Relaxed structures from a DFT study of an adlayer of atomic Al on Al/Rh-terminated RhAl(110)

They can include metastable forms and reference structures, such as a clean host or a free molecule. Learned potentials proposed many of the starting structures, and made any amorphous part.

A slab (Al33Rh32), relaxed in rev-vdW-DF2 with the first 32 atoms held:
65
Lattice="10.3569 0 0 -3.4523 9.7646 0 0 0 22.5" pbc="T T F"
Rh 0.863 1.221 6
Al 3.452 1.221 6
Rh 6.042 1.221 6
Al 8.631 1.221 6
Al 0 3.662 6
Rh 2.589 3.662 6
Al 5.178 3.662 6
Rh 7.768 3.662 6
Rh -0.863 6.103 6
Al 1.726 6.103 6
Rh 4.315 6.103 6
Al 6.905 6.103 6
Al -1.726 8.544 6
Rh 0.863 8.544 6
Al 3.452 8.544 6
Rh 6.042 8.544 6
Al 0 0 8.114
Rh 2.589 0 8.114
Al 5.178 0 8.114
Rh 7.768 0 8.114
Rh -0.863 2.441 8.114
Al 1.726 2.441 8.114
Rh 4.315 2.441 8.114
Al 6.905 2.441 8.114
Al -1.726 4.882 8.114
Rh 0.863 4.882 8.114
Al 3.452 4.882 8.114
Rh 6.042 4.882 8.114
Rh -2.589 7.324 8.114
Al 0 7.324 8.114
Rh 2.589 7.324 8.114
Al 5.179 7.324 8.114
Rh 0.882 1.203 10.2
Rh 6.024 1.238 10.2
Al 8.631 1.221 10.243
Rh 2.613 3.65 10.2
Al -0.006 3.666 10.242
Al 5.194 3.683 10.241
Rh 7.766 3.662 10.182
Rh -0.864 6.104 10.182
Al 1.726 6.103 10.243
Rh 4.318 6.101 10.182
Al -1.741 8.522 10.241
Al 3.459 8.54 10.242
Rh 6.045 8.543 10.182
Rh 0.841 8.555 10.2
Al 3.453 1.22 10.264
Al 6.905 6.103 10.257
Rh 9.481 2.439 12.244
Rh 0.86 4.896 12.245
Rh 2.597 7.307 12.244
Rh 4.333 9.763 12.244
Rh 4.32 2.445 12.339
Al 1.656 2.491 12.349
Rh 6.04 4.875 12.263
Rh -2.583 7.327 12.263
Al 1.799 9.713 12.348
Rh -0.866 9.759 12.339
Al 6.918 2.446 12.47
Al -1.727 4.883 12.454
Al 3.454 4.896 12.47
Al 0 7.309 12.47
Al 5.18 7.322 12.454
Al 6.892 9.759 12.47
Al 3.453 1.22 14.193

A slab (Al33Rh32), relaxed in rev-vdW-DF2 with the first 32 atoms held:
65
Lattice="10.3569 0 0 -3.4523 9.7646 0 0 0 22.5" pbc="T T F"
Rh 0.863 1.221 6
Al 3.452 1.221 6
Rh 6.042 1.221 6
Al 8.631 1.221 6
Al 0 3.662 6
Rh 2.589 3.662 6
Al 5.178 3.662 6
Rh 7.768 3.662 6
Rh -0.863 6.103 6
Al 1.726 6.103 6
Rh 4.315 6.103 6
Al 6.905 6.103 6
Al -1.726 8.544 6
Rh 0.863 8.544 6
Al 3.452 8.544 6
Rh 6.042 8.544 6
Al 0 0 8.114
Rh 2.589 0 8.114
Al 5.178 0 8.114
Rh 7.768 0 8.114
Rh -0.863 2.441 8.114
Al 1.726 2.441 8.114
Rh 4.315 2.441 8.114
Al 6.905 2.441 8.114
Al -1.726 4.882 8.114
Rh 0.863 4.882 8.114
Al 3.452 4.882 8.114
Rh 6.042 4.882 8.114
Rh -2.589 7.324 8.114
Al 0 7.324 8.114
Rh 2.589 7.324 8.114
Al 5.179 7.324 8.114
Rh 0.841 1.233 10.2
Al 3.459 1.217 10.242
Rh 6.044 1.22 10.183
Al 8.616 1.2 10.241
Rh 7.786 3.644 10.201
Rh 2.571 3.68 10.2
Al 5.178 3.662 10.244
Rh -0.84 6.092 10.2
Al 1.742 6.125 10.241
Rh 4.313 6.104 10.183
Al 6.899 6.108 10.242
Al -1.726 8.544 10.244
Rh 0.865 8.543 10.183
Rh 6.04 8.546 10.183
Al 0 3.662 10.264
Al 3.452 8.544 10.257
Rh 4.332 2.442 12.245
Rh 6.026 4.883 12.245
Rh -2.594 7.339 12.245
Rh -0.858 9.75 12.245
Rh 7.772 0.006 12.263
Al 1.799 2.391 12.349
Rh 9.491 2.437 12.339
Rh 0.868 4.889 12.338
Al 8.56 4.934 12.349
Rh 2.586 7.319 12.264
Al 5.18 0 12.454
Al 6.892 2.436 12.47
Al 3.465 4.889 12.47
Al 0.002 7.338 12.47
Al 5.178 7.325 12.454
Al 6.904 9.751 12.47
Al 0.001 3.663 14.194

A slab (Al36Rh32), relaxed in rev-vdW-DF2 with the first 32 atoms held:
68
Lattice="10.3569 0 0 -3.4523 9.7646 0 0 0 22.5" pbc="T T F"
Rh 0.863 1.221 6
Al 3.452 1.221 6
Rh 6.042 1.221 6
Al 8.631 1.221 6
Al 0 3.662 6
Rh 2.589 3.662 6
Al 5.178 3.662 6
Rh 7.768 3.662 6
Rh -0.863 6.103 6
Al 1.726 6.103 6
Rh 4.315 6.103 6
Al 6.905 6.103 6
Al -1.726 8.544 6
Rh 0.863 8.544 6
Al 3.452 8.544 6
Rh 6.042 8.544 6
Al 0 0 8.114
Rh 2.589 0 8.114
Al 5.178 0 8.114
Rh 7.768 0 8.114
Rh -0.863 2.441 8.114
Al 1.726 2.441 8.114
Rh 4.315 2.441 8.114
Al 6.905 2.441 8.114
Al -1.726 4.882 8.114
Rh 0.863 4.882 8.114
Al 3.452 4.882 8.114
Rh 6.042 4.882 8.114
Rh -2.589 7.324 8.114
Al 0 7.324 8.114
Rh 2.589 7.324 8.114
Al 5.179 7.324 8.114
Rh 0.856 1.21 10.21
Al 3.453 1.22 10.241
Rh 6.05 1.231 10.209
Al 8.631 1.22 10.226
Al 0 3.661 10.241
Rh 2.597 3.672 10.21
Al 5.179 3.662 10.226
Rh 7.76 3.651 10.209
Rh -0.855 6.113 10.209
Al 1.727 6.103 10.226
Rh 4.308 6.092 10.21
Al 6.905 6.103 10.241
Al -1.726 8.544 10.226
Rh 0.856 8.533 10.209
Al 3.453 8.544 10.242
Rh 6.05 8.554 10.21
Rh 7.775 0.009 12.341
Al 1.728 2.44 12.265
Rh 9.487 2.431 12.34
Rh 4.323 2.451 12.34
Al -1.724 4.881 12.261
Rh 0.87 4.891 12.34
Rh 6.036 4.873 12.341
Rh -2.581 7.333 12.34
Rh 2.583 7.313 12.34
Al 5.181 7.322 12.264
Rh -0.869 9.756 12.341
Al 1.728 9.764 12.262
Al 0.001 0 12.529
Al 6.905 2.441 12.53
Al 3.453 4.882 12.53
Al 0.001 7.323 12.53
Al 3.458 1.219 14.239
Al -0.003 3.663 14.239
Al 6.911 6.1 14.239
Al 3.45 8.544 14.239

A slab (Al36Rh32), relaxed in rev-vdW-DF2 with the first 32 atoms held:
68
Lattice="10.3569 0 0 -3.4523 9.7646 0 0 0 22.5" pbc="T T F"
Rh 0.863 1.221 6
Al 3.452 1.221 6
Rh 6.042 1.221 6
Al 8.631 1.221 6
Al 0 3.662 6
Rh 2.589 3.662 6
Al 5.178 3.662 6
Rh 7.768 3.662 6
Rh -0.863 6.103 6
Al 1.726 6.103 6
Rh 4.315 6.103 6
Al 6.905 6.103 6
Al -1.726 8.544 6
Rh 0.863 8.544 6
Al 3.452 8.544 6
Rh 6.042 8.544 6
Al 0 0 8.114
Rh 2.589 0 8.114
Al 5.178 0 8.114
Rh 7.768 0 8.114
Rh -0.863 2.441 8.114
Al 1.726 2.441 8.114
Rh 4.315 2.441 8.114
Al 6.905 2.441 8.114
Al -1.726 4.882 8.114
Rh 0.863 4.882 8.114
Al 3.452 4.882 8.114
Rh 6.042 4.882 8.114
Rh -2.589 7.324 8.114
Al 0 7.324 8.114
Rh 2.589 7.324 8.114
Al 5.179 7.324 8.114
Rh 0.864 1.22 10.213
Al 3.452 1.221 10.211
Rh 6.041 1.22 10.212
Al 8.631 1.22 10.212
Al 0 3.662 10.25
Rh 2.589 3.663 10.213
Al 5.179 3.662 10.25
Rh 7.767 3.661 10.214
Rh -0.863 6.103 10.212
Al 1.726 6.103 10.212
Rh 4.315 6.103 10.212
Al 6.905 6.102 10.211
Al -1.726 8.545 10.249
Rh 0.864 8.543 10.213
Al 3.452 8.544 10.249
Rh 6.041 8.543 10.213
Rh -0.856 2.451 12.338
Rh 4.322 2.451 12.338
Rh 0.856 4.873 12.338
Rh 6.034 4.873 12.338
Rh -2.582 7.333 12.338
Rh 2.597 7.333 12.338
Rh -0.87 9.755 12.337
Rh 4.308 9.755 12.338
Al 5.125 0.038 12.371
Al 10.303 0.039 12.372
Al 1.779 2.403 12.372
Al 6.959 2.404 12.371
Al 3.398 4.92 12.371
Al 8.577 4.921 12.373
Al 0.053 7.285 12.372
Al 5.231 7.285 12.371
Al 0 3.661 14.238
Al 5.178 3.662 14.239
Al -1.726 8.545 14.238
Al 3.452 8.545 14.24

A slab (Al36Rh32), relaxed in rev-vdW-DF2 with the first 32 atoms held:
68
Lattice="10.3569 0 0 -3.4523 9.7646 0 0 0 22.5" pbc="T T F"
Rh 0.863 1.221 6
Al 3.452 1.221 6
Rh 6.042 1.221 6
Al 8.631 1.221 6
Al 0 3.662 6
Rh 2.589 3.662 6
Al 5.178 3.662 6
Rh 7.768 3.662 6
Rh -0.863 6.103 6
Al 1.726 6.103 6
Rh 4.315 6.103 6
Al 6.905 6.103 6
Al -1.726 8.544 6
Rh 0.863 8.544 6
Al 3.452 8.544 6
Rh 6.042 8.544 6
Al 0 0 8.114
Rh 2.589 0 8.114
Al 5.178 0 8.114
Rh 7.768 0 8.114
Rh -0.863 2.441 8.114
Al 1.726 2.441 8.114
Rh 4.315 2.441 8.114
Al 6.905 2.441 8.114
Al -1.726 4.882 8.114
Rh 0.863 4.882 8.114
Al 3.452 4.882 8.114
Rh 6.042 4.882 8.114
Rh -2.589 7.324 8.114
Al 0 7.324 8.114
Rh 2.589 7.324 8.114
Al 5.179 7.324 8.114
Rh 0.827 1.241 10.211
Al 3.452 1.22 10.245
Rh 6.077 1.201 10.211
Al 5.175 3.631 10.226
Rh 7.769 3.647 10.221
Rh 2.568 3.679 10.193
Rh -0.859 6.112 10.204
Al 1.726 6.103 10.186
Rh 4.312 6.094 10.203
Al 6.905 6.103 10.238
Rh 0.884 8.527 10.193
Al -1.723 8.575 10.226
Al 3.455 8.558 10.25
Rh 6.04 8.559 10.221
Al 8.631 1.22 10.303
Al -0.002 3.648 10.25
Rh 4.348 2.449 12.247
Rh -0.896 9.757 12.247
Al -1.714 4.89 12.275
Rh 0.906 4.94 12.323
Rh 6.053 4.87 12.327
Rh 2.549 7.265 12.322
Al 5.166 7.316 12.273
Rh 7.754 7.337 12.327
Al 5.095 0.042 12.391
Al 1.811 2.398 12.39
Rh -0.807 2.506 12.424
Al 3.511 4.817 12.403
Al -0.058 7.388 12.403
Rh 4.26 9.699 12.425
Al 10.346 0.025 12.52
Al 6.915 2.417 12.519
Al 6.902 6.105 14.21
Al 0.073 3.804 14.348
Al 3.383 8.399 14.35
Al 1.727 6.104 14.47

A slab (Al36Rh32), relaxed in rev-vdW-DF2 with the first 32 atoms held:
68
Lattice="10.3569 0 0 -3.4523 9.7646 0 0 0 22.5" pbc="T T F"
Rh 0.863 1.221 6
Al 3.452 1.221 6
Rh 6.042 1.221 6
Al 8.631 1.221 6
Al 0 3.662 6
Rh 2.589 3.662 6
Al 5.178 3.662 6
Rh 7.768 3.662 6
Rh -0.863 6.103 6
Al 1.726 6.103 6
Rh 4.315 6.103 6
Al 6.905 6.103 6
Al -1.726 8.544 6
Rh 0.863 8.544 6
Al 3.452 8.544 6
Rh 6.042 8.544 6
Al 0 0 8.114
Rh 2.589 0 8.114
Al 5.178 0 8.114
Rh 7.768 0 8.114
Rh -0.863 2.441 8.114
Al 1.726 2.441 8.114
Rh 4.315 2.441 8.114
Al 6.905 2.441 8.114
Al -1.726 4.882 8.114
Rh 0.863 4.882 8.114
Al 3.452 4.882 8.114
Rh 6.042 4.882 8.114
Rh -2.589 7.324 8.114
Al 0 7.324 8.114
Rh 2.589 7.324 8.114
Al 5.179 7.324 8.114
Rh 0.829 1.24 10.208
Al 3.438 1.195 10.225
Rh 6.052 1.216 10.23
Rh 2.589 3.653 10.201
Al 5.193 3.652 10.242
Rh 7.775 3.654 10.23
Rh -0.839 6.088 10.194
Al 1.724 6.104 10.179
Rh 4.323 6.106 10.201
Al 6.924 6.125 10.225
Rh 0.885 8.526 10.194
Al -1.738 8.552 10.241
Rh 6.011 8.57 10.208
Al 8.636 1.217 10.292
Al -0.009 3.653 10.256
Al 3.458 8.555 10.256
Rh 2.571 0.006 12.243
Rh 7.756 7.339 12.243
Rh 4.329 2.445 12.326
Rh 0.897 4.939 12.32
Al 3.455 4.88 12.271
Rh 6.043 4.868 12.326
Rh 2.547 7.272 12.319
Al 5.098 0.017 12.393
Al 1.781 2.389 12.385
Al 6.991 2.38 12.395
Rh -0.797 2.518 12.423
Al 8.588 4.953 12.393
Al 5.246 7.289 12.384
Al -0.082 7.381 12.414
Rh 4.264 9.676 12.424
Al 10.352 0.003 12.505
Al 5.15 3.682 14.211
Al 0.102 3.794 14.353
Al 3.361 8.403 14.353
Al 1.75 6.087 14.462

A slab (Al38Rh32), relaxed in rev-vdW-DF2 with the first 32 atoms held:
70
Lattice="10.3569 0 0 -3.4523 9.7646 0 0 0 22.5" pbc="T T F"
Rh 0.863 1.221 6
Al 3.452 1.221 6
Rh 6.042 1.221 6
Al 8.631 1.221 6
Al 0 3.662 6
Rh 2.589 3.662 6
Al 5.178 3.662 6
Rh 7.768 3.662 6
Rh -0.863 6.103 6
Al 1.726 6.103 6
Rh 4.315 6.103 6
Al 6.905 6.103 6
Al -1.726 8.544 6
Rh 0.863 8.544 6
Al 3.452 8.544 6
Rh 6.042 8.544 6
Al 0 0 8.114
Rh 2.589 0 8.114
Al 5.178 0 8.114
Rh 7.768 0 8.114
Rh -0.863 2.441 8.114
Al 1.726 2.441 8.114
Rh 4.315 2.441 8.114
Al 6.905 2.441 8.114
Al -1.726 4.882 8.114
Rh 0.863 4.882 8.114
Al 3.452 4.882 8.114
Rh 6.042 4.882 8.114
Rh -2.589 7.324 8.114
Al 0 7.324 8.114
Rh 2.589 7.324 8.114
Al 5.179 7.324 8.114
Rh 0.855 1.209 10.233
Al 3.451 1.212 10.249
Rh 6.064 1.217 10.215
Al 5.196 3.65 10.178
Rh 7.779 3.642 10.216
Al -0.008 3.658 10.248
Rh 2.59 3.662 10.18
Rh -0.874 6.123 10.216
Al 1.709 6.115 10.178
Rh 4.315 6.103 10.18
Al 6.913 6.107 10.248
Rh 0.84 8.547 10.215
Al 3.453 8.553 10.249
Rh 6.049 8.556 10.233
Al 8.639 1.215 10.298
Al -1.735 8.55 10.298
Al 5.178 0 12.312
Al 1.743 2.467 12.278
Rh 4.384 2.477 12.303
Rh 6.03 4.807 12.303
Al -1.726 4.883 12.311
Al 3.452 4.882 12.255
Rh 0.874 4.958 12.303
Rh 2.52 7.287 12.303
Al 5.161 7.298 12.278
Rh 2.623 0.073 12.426
Rh -0.806 2.497 12.427
Rh 7.71 7.268 12.426
Rh 4.282 9.692 12.427
Al 6.973 2.392 12.49
Al -0.069 7.372 12.49
Al 0 0 12.561
Al 3.55 1.418 14.343
Al 0.146 3.824 14.344
Al 6.758 5.941 14.344
Al 3.354 8.347 14.343
Al 4.594 4.079 14.527
Al 2.311 5.685 14.527

A slab (Al38Rh32), relaxed in rev-vdW-DF2 with the first 32 atoms held:
70
Lattice="10.3569 0 0 -3.4523 9.7646 0 0 0 22.5" pbc="T T F"
Rh 0.863 1.221 6
Al 3.452 1.221 6
Rh 6.042 1.221 6
Al 8.631 1.221 6
Al 0 3.662 6
Rh 2.589 3.662 6
Al 5.178 3.662 6
Rh 7.768 3.662 6
Rh -0.863 6.103 6
Al 1.726 6.103 6
Rh 4.315 6.103 6
Al 6.905 6.103 6
Al -1.726 8.544 6
Rh 0.863 8.544 6
Al 3.452 8.544 6
Rh 6.042 8.544 6
Al 0 0 8.114
Rh 2.589 0 8.114
Al 5.178 0 8.114
Rh 7.768 0 8.114
Rh -0.863 2.441 8.114
Al 1.726 2.441 8.114
Rh 4.315 2.441 8.114
Al 6.905 2.441 8.114
Al -1.726 4.882 8.114
Rh 0.863 4.882 8.114
Al 3.452 4.882 8.114
Rh 6.042 4.882 8.114
Rh -2.589 7.324 8.114
Al 0 7.324 8.114
Rh 2.589 7.324 8.114
Al 5.179 7.324 8.114
Rh 0.852 1.216 10.232
Al 3.443 1.204 10.236
Rh 6.033 1.218 10.187
Al -0.013 3.639 10.228
Rh 2.587 3.66 10.188
Al 5.182 3.663 10.196
Rh 7.763 3.657 10.215
Rh -0.871 6.121 10.193
Al 1.736 6.122 10.224
Rh 4.329 6.106 10.219
Rh 0.862 8.543 10.23
Rh 6.065 8.537 10.214
Al 8.641 1.205 10.27
Al 6.901 6.12 10.258
Al 3.472 8.549 10.257
Al -1.732 8.556 10.261
Al 6.915 2.34 12.311
Al 1.705 2.459 12.338
Rh 4.323 2.462 12.284
Al -1.675 4.906 12.265
Rh 0.881 4.883 12.277
Al 3.481 4.864 12.328
Rh 4.345 9.738 12.285
Rh 2.629 0.064 12.389
Rh -0.861 2.497 12.441
Rh 6.037 4.828 12.371
Rh 2.551 7.262 12.37
Rh 7.724 7.305 12.38
Al -0.066 7.368 12.404
Al 1.792 9.708 12.393
Al 0.014 0.013 12.476
Al 5.124 7.328 12.453
Al 3.493 1.32 14.343
Al 7.183 5.904 14.318
Al 1.768 6.057 14.35
Al 5.388 3.262 14.459
Al 0.114 3.969 14.468
Al 8.009 3.188 14.638

A slab (Al38Rh32), relaxed in rev-vdW-DF2 with the first 32 atoms held:
70
Lattice="10.3569 0 0 -3.4523 9.7646 0 0 0 22.5" pbc="T T F"
Rh 0.863 1.221 6
Al 3.452 1.221 6
Rh 6.042 1.221 6
Al 8.631 1.221 6
Al 0 3.662 6
Rh 2.589 3.662 6
Al 5.178 3.662 6
Rh 7.768 3.662 6
Rh -0.863 6.103 6
Al 1.726 6.103 6
Rh 4.315 6.103 6
Al 6.905 6.103 6
Al -1.726 8.544 6
Rh 0.863 8.544 6
Al 3.452 8.544 6
Rh 6.042 8.544 6
Al 0 0 8.114
Rh 2.589 0 8.114
Al 5.178 0 8.114
Rh 7.768 0 8.114
Rh -0.863 2.441 8.114
Al 1.726 2.441 8.114
Rh 4.315 2.441 8.114
Al 6.905 2.441 8.114
Al -1.726 4.882 8.114
Rh 0.863 4.882 8.114
Al 3.452 4.882 8.114
Rh 6.042 4.882 8.114
Rh -2.589 7.324 8.114
Al 0 7.324 8.114
Rh 2.589 7.324 8.114
Al 5.179 7.324 8.114
Rh 0.887 1.201 10.203
Rh 6.031 1.24 10.223
Al 8.64 1.236 10.239
Rh 2.633 3.628 10.227
Al 0.011 3.654 10.239
Rh 7.745 3.686 10.191
Rh -0.89 6.122 10.206
Al 1.722 6.069 10.217
Rh 4.323 6.093 10.212
Al 6.905 6.115 10.228
Al -1.733 8.54 10.221
Rh 0.856 8.538 10.191
Al 3.458 8.547 10.249
Rh 6.037 8.559 10.229
Al 3.449 1.23 10.26
Al 5.17 3.661 10.272
Rh -0.842 2.442 12.248
Rh 0.887 4.869 12.239
Al 6.99 2.486 12.317
Rh 2.597 7.296 12.298
Al 5.151 7.354 12.341
Rh -0.903 9.726 12.343
Al 1.694 9.725 12.252
Rh 7.708 0.032 12.409
Al 10.291 0.054 12.387
Al -1.645 4.849 12.399
Rh 6.056 4.93 12.355
Rh -2.593 7.341 12.391
Al 0.057 7.261 12.384
Rh 4.333 2.408 12.524
Al 1.697 2.466 12.466
Al 3.428 4.875 12.457
Al 3.178 8.424 14.31
Al 3.607 0.731 14.46
Al 5.745 3.741 14.507
Al 6.937 6.185 14.452
Al -1.736 8.514 14.459
Al 6.321 1.223 14.679

A slab (Al38Rh32), relaxed in rev-vdW-DF2 with the first 32 atoms held:
70
Lattice="10.3569 0 0 -3.4523 9.7646 0 0 0 22.5" pbc="T T F"
Rh 0.863 1.221 6
Al 3.452 1.221 6
Rh 6.042 1.221 6
Al 8.631 1.221 6
Al 0 3.662 6
Rh 2.589 3.662 6
Al 5.178 3.662 6
Rh 7.768 3.662 6
Rh -0.863 6.103 6
Al 1.726 6.103 6
Rh 4.315 6.103 6
Al 6.905 6.103 6
Al -1.726 8.544 6
Rh 0.863 8.544 6
Al 3.452 8.544 6
Rh 6.042 8.544 6
Al 0 0 8.114
Rh 2.589 0 8.114
Al 5.178 0 8.114
Rh 7.768 0 8.114
Rh -0.863 2.441 8.114
Al 1.726 2.441 8.114
Rh 4.315 2.441 8.114
Al 6.905 2.441 8.114
Al -1.726 4.882 8.114
Rh 0.863 4.882 8.114
Al 3.452 4.882 8.114
Rh 6.042 4.882 8.114
Rh -2.589 7.324 8.114
Al 0 7.324 8.114
Rh 2.589 7.324 8.114
Al 5.179 7.324 8.114
Rh 0.879 1.204 10.21
Al 3.436 1.212 10.234
Rh 6.046 1.224 10.2
Rh 2.578 3.659 10.199
Al 5.196 3.681 10.225
Rh 7.757 3.679 10.203
Rh -0.847 6.087 10.21
Al 1.71 6.095 10.235
Rh 4.319 6.107 10.201
Rh 0.852 8.541 10.199
Al 3.47 8.563 10.225
Rh 6.031 8.561 10.203
Al 8.645 1.223 10.267
Al -0.017 3.647 10.259
Al 6.918 6.105 10.267
Al -1.743 8.529 10.258
Rh -0.854 2.435 12.286
Rh 4.323 2.447 12.294
Al 6.963 2.469 12.336
Al 3.46 4.839 12.295
Rh -2.58 7.317 12.285
Rh 2.597 7.33 12.295
Al 5.238 7.351 12.338
Al 1.734 9.722 12.295
Rh 2.601 0.056 12.369
Al 1.67 2.499 12.42
Rh 0.875 4.939 12.369
Rh 6.005 4.87 12.395
Al -0.056 7.382 12.42
Rh 4.279 9.753 12.395
Al -1.724 4.875 12.469
Al -3.45 9.758 12.468
Al 3.587 1.189 14.291
Al 1.865 6.068 14.292
Al 5.474 3.287 14.519
Al 3.749 8.172 14.519
Al 6.936 1.025 14.634
Al 5.201 5.904 14.635

A slab (Al40Rh32), relaxed in rev-vdW-DF2 with the first 32 atoms held:
72
Lattice="10.3569 0 0 -3.4523 9.7646 0 0 0 22.5" pbc="T T F"
Rh 0.863 1.221 6
Al 3.452 1.221 6
Rh 6.042 1.221 6
Al 8.631 1.221 6
Al 0 3.662 6
Rh 2.589 3.662 6
Al 5.178 3.662 6
Rh 7.768 3.662 6
Rh -0.863 6.103 6
Al 1.726 6.103 6
Rh 4.315 6.103 6
Al 6.905 6.103 6
Al -1.726 8.544 6
Rh 0.863 8.544 6
Al 3.452 8.544 6
Rh 6.042 8.544 6
Al 0 0 8.114
Rh 2.589 0 8.114
Al 5.178 0 8.114
Rh 7.768 0 8.114
Rh -0.863 2.441 8.114
Al 1.726 2.441 8.114
Rh 4.315 2.441 8.114
Al 6.905 2.441 8.114
Al -1.726 4.882 8.114
Rh 0.863 4.882 8.114
Al 3.452 4.882 8.114
Rh 6.042 4.882 8.114
Rh -2.589 7.324 8.114
Al 0 7.324 8.114
Rh 2.589 7.324 8.114
Al 5.179 7.324 8.114
Rh 0.864 1.221 10.194
Rh 6.068 1.208 10.232
Al 5.2 3.647 10.21
Rh 7.788 3.641 10.232
Rh 2.593 3.667 10.167
Rh -0.883 6.124 10.232
Al 1.705 6.118 10.21
Rh 4.312 6.098 10.167
Rh 6.041 8.543 10.194
Rh 0.837 8.556 10.232
Al 3.468 1.215 10.259
Al 8.629 1.222 10.282
Al -0.011 3.675 10.259
Al 6.915 6.09 10.259
Al -1.724 8.543 10.282
Al 3.436 8.55 10.259
Al 1.767 2.499 12.237
Al 5.138 7.266 12.237
Al 0 0 12.259
Rh 4.389 2.451 12.332
Rh 6.057 4.81 12.332
Al 3.452 4.882 12.251
Rh 0.848 4.955 12.332
Rh 2.516 7.313 12.332
Al 5.179 0 12.406
Rh 2.587 0.078 12.419
Rh -0.789 2.465 12.419
Al -1.726 4.882 12.406
Rh 7.694 7.299 12.419
Rh 4.317 9.687 12.419
Al 6.979 2.389 12.481
Al -0.074 7.376 12.481
Al 3.411 1.577 14.419
Al 0.35 3.74 14.419
Al 6.556 6.024 14.419
Al 3.494 8.188 14.419
Al 4.596 4.074 14.524
Al 2.308 5.691 14.524
Al 0.753 1.061 14.63
Al 6.153 8.702 14.63

A slab (Al40Rh32), relaxed in rev-vdW-DF2 with the first 32 atoms held:
72
Lattice="10.3569 0 0 -3.4523 9.7646 0 0 0 22.5" pbc="T T F"
Rh 0.863 1.221 6
Al 3.452 1.221 6
Rh 6.042 1.221 6
Al 8.631 1.221 6
Al 0 3.662 6
Rh 2.589 3.662 6
Al 5.178 3.662 6
Rh 7.768 3.662 6
Rh -0.863 6.103 6
Al 1.726 6.103 6
Rh 4.315 6.103 6
Al 6.905 6.103 6
Al -1.726 8.544 6
Rh 0.863 8.544 6
Al 3.452 8.544 6
Rh 6.042 8.544 6
Al 0 0 8.114
Rh 2.589 0 8.114
Al 5.178 0 8.114
Rh 7.768 0 8.114
Rh -0.863 2.441 8.114
Al 1.726 2.441 8.114
Rh 4.315 2.441 8.114
Al 6.905 2.441 8.114
Al -1.726 4.882 8.114
Rh 0.863 4.882 8.114
Al 3.452 4.882 8.114
Rh 6.042 4.882 8.114
Rh -2.589 7.324 8.114
Al 0 7.324 8.114
Rh 2.589 7.324 8.114
Al 5.179 7.324 8.114
Rh 0.868 1.207 10.203
Al 3.461 1.226 10.248
Rh 6.012 1.242 10.212
Al 8.615 1.198 10.211
Al 0.002 3.664 10.244
Rh 2.603 3.652 10.226
Al 5.177 3.652 10.248
Rh 7.753 3.662 10.203
Rh -0.877 6.113 10.226
Al 1.725 6.101 10.244
Rh 4.33 6.103 10.203
Al 6.906 6.113 10.248
Al -1.735 8.54 10.248
Rh 6.071 8.523 10.212
Rh 0.858 8.558 10.203
Al 3.468 8.567 10.211
Rh 7.768 0 12.229
Rh 2.589 0.001 12.338
Al 1.675 2.445 12.334
Rh 9.477 2.419 12.267
Al -1.707 4.836 12.332
Al 3.432 4.929 12.334
Rh 6.041 4.882 12.338
Al 0.05 7.321 12.332
Rh 2.605 7.347 12.267
Al 10.317 0.021 12.438
Al 6.937 2.41 12.437
Rh 0.862 4.883 12.399
Al 5.146 7.355 12.438
Al 1.766 9.745 12.437
Rh 4.319 2.438 12.461
Rh 7.764 7.326 12.462
Al -0.276 3.273 14.426
Al 2.001 6.494 14.427
Al 3.077 1.284 14.47
Al 4.994 3.994 14.47
Al 7.088 5.766 14.47
Al -1.347 8.483 14.47
Al 2.274 3.885 14.886
Al -0.552 5.884 14.883

A slab (Al40Rh32), relaxed in rev-vdW-DF2 with the first 32 atoms held:
72
Lattice="10.3569 0 0 -3.4523 9.7646 0 0 0 22.5" pbc="T T F"
Rh 0.863 1.221 6
Al 3.452 1.221 6
Rh 6.042 1.221 6
Al 8.631 1.221 6
Al 0 3.662 6
Rh 2.589 3.662 6
Al 5.178 3.662 6
Rh 7.768 3.662 6
Rh -0.863 6.103 6
Al 1.726 6.103 6
Rh 4.315 6.103 6
Al 6.905 6.103 6
Al -1.726 8.544 6
Rh 0.863 8.544 6
Al 3.452 8.544 6
Rh 6.042 8.544 6
Al 0 0 8.114
Rh 2.589 0 8.114
Al 5.178 0 8.114
Rh 7.768 0 8.114
Rh -0.863 2.441 8.114
Al 1.726 2.441 8.114
Rh 4.315 2.441 8.114
Al 6.905 2.441 8.114
Al -1.726 4.882 8.114
Rh 0.863 4.882 8.114
Al 3.452 4.882 8.114
Rh 6.042 4.882 8.114
Rh -2.589 7.324 8.114
Al 0 7.324 8.114
Rh 2.589 7.324 8.114
Al 5.179 7.324 8.114
Rh 0.865 1.223 10.205
Al 3.462 1.212 10.249
Rh 6.064 1.209 10.238
Al 5.195 3.65 10.198
Rh 7.786 3.645 10.238
Al -0.011 3.667 10.249
Rh 2.593 3.667 10.178
Rh -0.882 6.12 10.238
Al 1.71 6.115 10.198
Rh 4.312 6.098 10.178
Al 6.916 6.097 10.249
Rh 6.04 8.542 10.205
Rh 0.841 8.556 10.238
Al 3.443 8.553 10.249
Al 8.636 1.217 10.28
Al -1.731 8.547 10.28
Al -0.001 0.001 12.263
Al 1.771 2.504 12.258
Rh 4.375 2.472 12.332
Rh 6.032 4.816 12.332
Rh 0.873 4.947 12.332
Al 3.453 4.882 12.283
Rh 2.53 7.292 12.332
Al 5.134 7.26 12.258
Al 5.179 0 12.407
Rh 2.596 0.094 12.428
Al 7.001 2.373 12.411
Rh -0.777 2.477 12.427
Al -1.726 4.882 12.406
Rh 7.682 7.288 12.428
Al -0.096 7.391 12.411
Rh 4.309 9.671 12.427
Al 3.422 1.538 14.431
Al 0.307 3.736 14.43
Al 6.599 6.025 14.431
Al 3.488 8.226 14.43
Al 5.184 3.658 14.46
Al 1.721 6.106 14.46
Al 0.761 1.063 14.647
Al 6.156 8.693 14.648
